Relaxed structures from a DFT study of SiH4 adsorbed on α-cristobalite SiO2(101) with 4.9 F per nm²

They can include metastable forms and reference structures, such as a clean host or a free molecule. Learned potentials proposed many of the starting structures, and made any amorphous part.

A slab (F8H12O56Si33), relaxed in r2SCAN+rVV10 with the first 40 atoms held:
109
Lattice="12.8567 0 0 -2.0524 12.6918 0 0 0 25" pbc="T T F"
H 7.08 2.814 5
H 3.353 5.987 5
H -0.375 9.16 5
H 8.755 12.333 5
H 1.73 0.184 5.474
H 10.859 3.357 5.474
H 7.132 6.53 5.474
H 3.405 9.703 5.474
O 5.86 1.102 6.332
O 2.133 4.275 6.332
O 11.262 7.448 6.332
O 7.535 10.621 6.332
Si 6.589 2.542 6.355
Si 2.862 5.715 6.355
Si -0.866 8.888 6.355
Si 8.264 12.061 6.355
Si 2.254 0.294 6.843
O 9.267 0.518 6.773
Si 11.383 3.467 6.843
O 5.539 3.691 6.773
Si 7.656 6.64 6.843
O 1.812 6.864 6.773
Si 3.929 9.813 6.843
O 10.941 10.037 6.773
O 0 2.816 6.898
O 9.129 5.989 6.898
O 5.402 9.162 6.898
O 1.675 12.335 6.898
Si 5.232 0.017 7.345
O 2.383 1.84 7.29
Si 1.505 3.19 7.345
O 11.512 5.013 7.29
Si 10.634 6.363 7.345
O 7.785 8.186 7.29
Si 6.907 9.536 7.345
O 4.058 11.358 7.29
O 7.806 2.577 7.414
O 4.078 5.75 7.414
O 0.351 8.923 7.414
O 9.48 12.096 7.414
Si 9.104 1.718 7.845
Si 5.376 4.892 7.845
Si 1.649 8.065 7.845
Si 10.778 11.237 7.845
O 10.408 2.673 7.866
O 6.68 5.846 7.865
O 2.953 9.019 7.865
O -0.775 12.192 7.865
O 5.26 0.646 8.834
O 1.536 3.82 8.833
O 10.666 6.992 8.833
O 6.939 10.165 8.833
O 8.903 1.123 9.33
O 5.174 4.297 9.33
O 1.447 7.472 9.33
O 10.578 10.642 9.331
Si 4.71 0.364 10.324
O 0.248 2.1 10.314
Si 0.986 3.537 10.323
O 9.376 5.274 10.312
Si 10.114 6.711 10.323
O 5.657 8.442 10.315
Si 6.389 9.883 10.323
O 1.921 11.617 10.314
O 3.659 1.512 10.746
O -0.064 4.688 10.738
O 9.068 7.865 10.737
O 5.34 11.035 10.738
Si 9.516 1.272 10.819
Si 5.789 4.441 10.819
Si 2.062 7.62 10.819
Si -1.666 10.791 10.82
O 10.987 0.613 10.884
O 7.262 3.785 10.877
O 3.535 6.966 10.875
O -0.196 10.131 10.884
O 9.661 2.825 11.238
O 5.929 5.992 11.245
O 2.204 9.171 11.244
O -1.522 12.344 11.24
Si 12.495 0.987 11.306
Si 8.768 4.16 11.303
Si 5.042 7.331 11.305
Si 1.311 10.506 11.308
O 5.927 0.402 11.382
O 2.203 3.578 11.38
O 11.328 6.747 11.385
O 7.604 9.925 11.383
O 8.534 0.495 11.83
Si 3.503 2.726 11.8
O 4.817 3.652 11.827
Si -0.223 5.898 11.795
O 1.079 6.84 11.825
Si 8.907 9.073 11.797
O 10.21 10.014 11.833
Si 5.179 12.245 11.796
F 12.528 1.558 12.77
F 8.8 4.73 12.767
F 5.083 7.908 12.768
F 1.344 11.078 12.771
F 3.292 2.153 13.242
F -0.421 5.32 13.237
F 8.698 8.489 13.235
F 4.972 11.661 13.235
H 3.4 5.525 13.485
H 2.562 7.593 14.401
Si 3.034 6.23 14.739
H 1.953 5.475 15.413
H 4.226 6.312 15.612

A slab (F8H12O56Si33), relaxed in r2SCAN+rVV10 with the first 40 atoms held:
109
Lattice="12.8567 0 0 -2.0524 12.6918 0 0 0 25" pbc="T T F"
H 7.08 2.814 5
H 3.353 5.987 5
H -0.375 9.16 5
H 8.755 12.333 5
H 1.73 0.184 5.474
H 10.859 3.357 5.474
H 7.132 6.53 5.474
H 3.405 9.703 5.474
O 5.86 1.102 6.332
O 2.133 4.275 6.332
O 11.262 7.448 6.332
O 7.535 10.621 6.332
Si 6.589 2.542 6.355
Si 2.862 5.715 6.355
Si -0.866 8.888 6.355
Si 8.264 12.061 6.355
Si 2.254 0.294 6.843
O 9.267 0.518 6.773
Si 11.383 3.467 6.843
O 5.539 3.691 6.773
Si 7.656 6.64 6.843
O 1.812 6.864 6.773
Si 3.929 9.813 6.843
O 10.941 10.037 6.773
O 0 2.816 6.898
O 9.129 5.989 6.898
O 5.402 9.162 6.898
O 1.675 12.335 6.898
Si 5.232 0.017 7.345
O 2.383 1.84 7.29
Si 1.505 3.19 7.345
O 11.512 5.013 7.29
Si 10.634 6.363 7.345
O 7.785 8.186 7.29
Si 6.907 9.536 7.345
O 4.058 11.358 7.29
O 7.806 2.577 7.414
O 4.078 5.75 7.414
O 0.351 8.923 7.414
O 9.48 12.096 7.414
Si 9.104 1.718 7.845
Si 5.376 4.891 7.845
Si 1.649 8.064 7.845
Si 10.778 11.238 7.845
O 10.408 2.673 7.866
O 6.68 5.846 7.865
O 2.953 9.019 7.865
O -0.774 12.192 7.865
O 5.266 0.646 8.834
O 1.537 3.819 8.833
O 10.664 6.994 8.833
O 6.937 10.166 8.833
O 8.898 1.125 9.33
O 5.176 4.296 9.33
O 1.449 7.47 9.33
O 10.577 10.644 9.33
Si 4.717 0.368 10.325
O 0.254 2.098 10.316
Si 0.988 3.538 10.323
O 9.377 5.271 10.309
Si 10.112 6.709 10.322
O 5.646 8.451 10.316
Si 6.388 9.887 10.323
O 1.927 11.623 10.319
O 3.67 1.523 10.737
O -0.061 4.691 10.737
O 9.059 7.856 10.741
O 5.344 11.042 10.74
Si 9.516 1.274 10.817
Si 5.789 4.448 10.819
Si 2.061 7.619 10.82
Si -1.664 10.789 10.819
O 10.988 0.618 10.867
O 7.259 3.787 10.884
O 3.532 6.96 10.885
O -0.19 10.136 10.877
O 9.661 2.826 11.239
O 5.933 6.001 11.236
O 2.206 9.172 11.24
O -1.528 12.341 11.245
Si 12.492 0.986 11.302
Si 8.768 4.161 11.303
Si 5.039 7.335 11.306
Si 1.315 10.508 11.307
O 5.932 0.408 11.385
O 2.203 3.58 11.383
O 11.328 6.747 11.382
O 7.606 9.924 11.379
O 8.537 0.5 11.832
Si 3.506 2.73 11.797
O 4.808 3.673 11.834
Si -0.224 5.9 11.796
O 1.078 6.843 11.83
Si 8.906 9.07 11.796
O 10.22 9.995 11.825
Si 5.184 12.25 11.799
F 12.519 1.565 12.765
F 8.804 4.734 12.766
F 5.074 7.902 12.771
F 1.344 11.075 12.772
F 3.297 2.145 13.235
F -0.431 5.316 13.234
F 8.698 8.496 13.239
F 4.978 11.667 13.238
H 8.728 11.922 13.563
H -1.884 11.761 14.439
Si 9.54 11.86 14.806
H 11.357 0.397 15.596
H 9.139 10.665 15.582

A slab (F8H12O56Si33), relaxed in r2SCAN+rVV10 with the first 40 atoms held:
109
Lattice="12.8567 0 0 -2.0524 12.6918 0 0 0 25" pbc="T T F"
H 7.08 2.814 5
H 3.353 5.987 5
H -0.375 9.16 5
H 8.755 12.333 5
H 1.73 0.184 5.474
H 10.859 3.357 5.474
H 7.132 6.53 5.474
H 3.405 9.703 5.474
O 5.86 1.102 6.332
O 2.133 4.275 6.332
O 11.262 7.448 6.332
O 7.535 10.621 6.332
Si 6.589 2.542 6.355
Si 2.862 5.715 6.355
Si -0.866 8.888 6.355
Si 8.264 12.061 6.355
Si 2.254 0.294 6.843
O 9.267 0.518 6.773
Si 11.383 3.467 6.843
O 5.539 3.691 6.773
Si 7.656 6.64 6.843
O 1.812 6.864 6.773
Si 3.929 9.813 6.843
O 10.941 10.037 6.773
O 0 2.816 6.898
O 9.129 5.989 6.898
O 5.402 9.162 6.898
O 1.675 12.335 6.898
Si 5.232 0.017 7.345
O 2.383 1.84 7.29
Si 1.505 3.19 7.345
O 11.512 5.013 7.29
Si 10.634 6.363 7.345
O 7.785 8.186 7.29
Si 6.907 9.536 7.345
O 4.058 11.358 7.29
O 7.806 2.577 7.414
O 4.078 5.75 7.414
O 0.351 8.923 7.414
O 9.48 12.096 7.414
Si 9.104 1.718 7.845
Si 5.376 4.891 7.845
Si 1.649 8.065 7.845
Si 10.778 11.238 7.845
O 10.408 2.673 7.866
O 6.68 5.846 7.865
O 2.953 9.019 7.865
O -0.774 12.192 7.865
O 5.265 0.646 8.833
O 1.532 3.82 8.834
O 10.665 6.993 8.833
O 6.94 10.165 8.834
O 8.903 1.123 9.331
O 5.176 4.296 9.33
O 1.447 7.47 9.329
O 10.576 10.645 9.33
Si 4.715 0.364 10.323
O 0.247 2.098 10.314
Si 0.982 3.537 10.324
O 9.378 5.272 10.314
Si 10.115 6.71 10.322
O 5.649 8.447 10.312
Si 6.387 9.884 10.323
O 1.93 11.615 10.315
O 3.666 1.516 10.738
O -0.069 4.684 10.746
O 9.065 7.861 10.738
O 5.341 11.039 10.738
Si 9.515 1.272 10.82
Si 5.788 4.445 10.819
Si 2.062 7.614 10.819
Si -1.665 10.793 10.819
O 10.986 0.612 10.885
O 7.26 3.786 10.884
O 3.535 6.958 10.877
O -0.192 10.139 10.875
O 9.659 2.825 11.24
O 5.933 5.998 11.239
O 2.201 9.165 11.245
O -1.524 12.344 11.244
Si 12.493 0.987 11.308
Si 8.767 4.16 11.306
Si 5.041 7.333 11.303
Si 1.315 10.504 11.305
O 5.93 0.406 11.384
O 2.2 3.575 11.382
O 11.332 6.751 11.38
O 7.601 9.92 11.385
O 8.535 0.496 11.833
Si 3.504 2.726 11.796
O 4.806 3.668 11.83
Si -0.224 5.899 11.8
O 1.089 6.825 11.827
Si 8.906 9.071 11.795
O 10.208 10.012 11.825
Si 5.18 12.247 11.797
F 12.526 1.56 12.771
F 8.801 4.731 12.77
F 5.073 7.903 12.767
F 1.357 11.081 12.768
F 3.297 2.143 13.235
F -0.436 5.326 13.243
F 8.708 8.492 13.237
F 4.971 11.662 13.235
H -0.323 8.706 13.492
H -1.174 10.781 14.381
Si -0.715 9.418 14.735
H 11.043 8.671 15.388
H 0.458 9.499 15.634

A slab (F8H12O56Si33), relaxed in r2SCAN+rVV10 with the first 40 atoms held:
109
Lattice="12.8567 0 0 -2.0524 12.6918 0 0 0 25" pbc="T T F"
H 7.08 2.814 5
H 3.353 5.987 5
H -0.375 9.16 5
H 8.755 12.333 5
H 1.73 0.184 5.474
H 10.859 3.357 5.474
H 7.132 6.53 5.474
H 3.405 9.703 5.474
O 5.86 1.102 6.332
O 2.133 4.275 6.332
O 11.262 7.448 6.332
O 7.535 10.621 6.332
Si 6.589 2.542 6.355
Si 2.862 5.715 6.355
Si -0.866 8.888 6.355
Si 8.264 12.061 6.355
Si 2.254 0.294 6.843
O 9.267 0.518 6.773
Si 11.383 3.467 6.843
O 5.539 3.691 6.773
Si 7.656 6.64 6.843
O 1.812 6.864 6.773
Si 3.929 9.813 6.843
O 10.941 10.037 6.773
O 0 2.816 6.898
O 9.129 5.989 6.898
O 5.402 9.162 6.898
O 1.675 12.335 6.898
Si 5.232 0.017 7.345
O 2.383 1.84 7.29
Si 1.505 3.19 7.345
O 11.512 5.013 7.29
Si 10.634 6.363 7.345
O 7.785 8.186 7.29
Si 6.907 9.536 7.345
O 4.058 11.358 7.29
O 7.806 2.577 7.414
O 4.078 5.75 7.414
O 0.351 8.923 7.414
O 9.48 12.096 7.414
Si 9.104 1.718 7.845
Si 5.376 4.892 7.845
Si 1.649 8.065 7.844
Si 10.778 11.237 7.845
O 10.408 2.673 7.866
O 6.68 5.846 7.865
O 2.953 9.019 7.865
O -0.775 12.192 7.865
O 5.261 0.649 8.833
O 1.535 3.821 8.832
O 10.669 6.993 8.833
O 6.937 10.159 8.836
O 8.905 1.122 9.33
O 5.175 4.296 9.329
O 1.441 7.474 9.329
O 10.579 10.642 9.331
Si 4.714 0.359 10.322
O 0.247 2.102 10.314
Si 0.99 3.537 10.323
O 9.384 5.275 10.315
Si 10.121 6.712 10.324
O 5.666 8.439 10.338
Si 6.395 9.88 10.33
O 1.932 11.61 10.304
O -0.055 4.691 10.744
O 9.075 7.866 10.741
O 5.346 11.032 10.743
Si 9.519 1.272 10.819
O 3.655 1.497 10.752
Si 5.793 4.435 10.817
Si 2.065 7.62 10.814
Si -1.66 10.792 10.818
O 10.99 0.611 10.883
O 7.269 3.786 10.869
O 3.536 6.963 10.855
O -0.189 10.132 10.879
O 9.666 2.824 11.238
O 2.211 9.17 11.243
O -1.518 12.345 11.236
Si 12.497 0.987 11.305
Si 8.773 4.159 11.302
O 5.925 5.984 11.253
Si 5.036 7.322 11.312
Si 1.319 10.505 11.302
O 5.931 0.399 11.38
O 2.21 3.571 11.375
O 11.335 6.748 11.386
O 7.616 9.931 11.383
O 8.537 0.496 11.831
Si 3.507 2.718 11.8
O 4.828 3.633 11.821
Si -0.215 5.902 11.799
O 1.085 6.847 11.83
Si 8.915 9.076 11.799
O 10.22 10.014 11.834
Si 5.183 12.245 11.798
F 12.532 1.556 12.769
F 8.799 4.726 12.768
F 5.048 7.884 12.782
F 1.351 11.085 12.762
F 3.294 2.158 13.248
F -0.412 5.326 13.243
F 8.704 8.493 13.237
F 4.975 11.666 13.238
H 3.288 5.494 13.311
Si 3.122 5.726 14.767
H 2.64 7.111 14.975
H 2.138 4.755 15.294
H 4.431 5.536 15.43
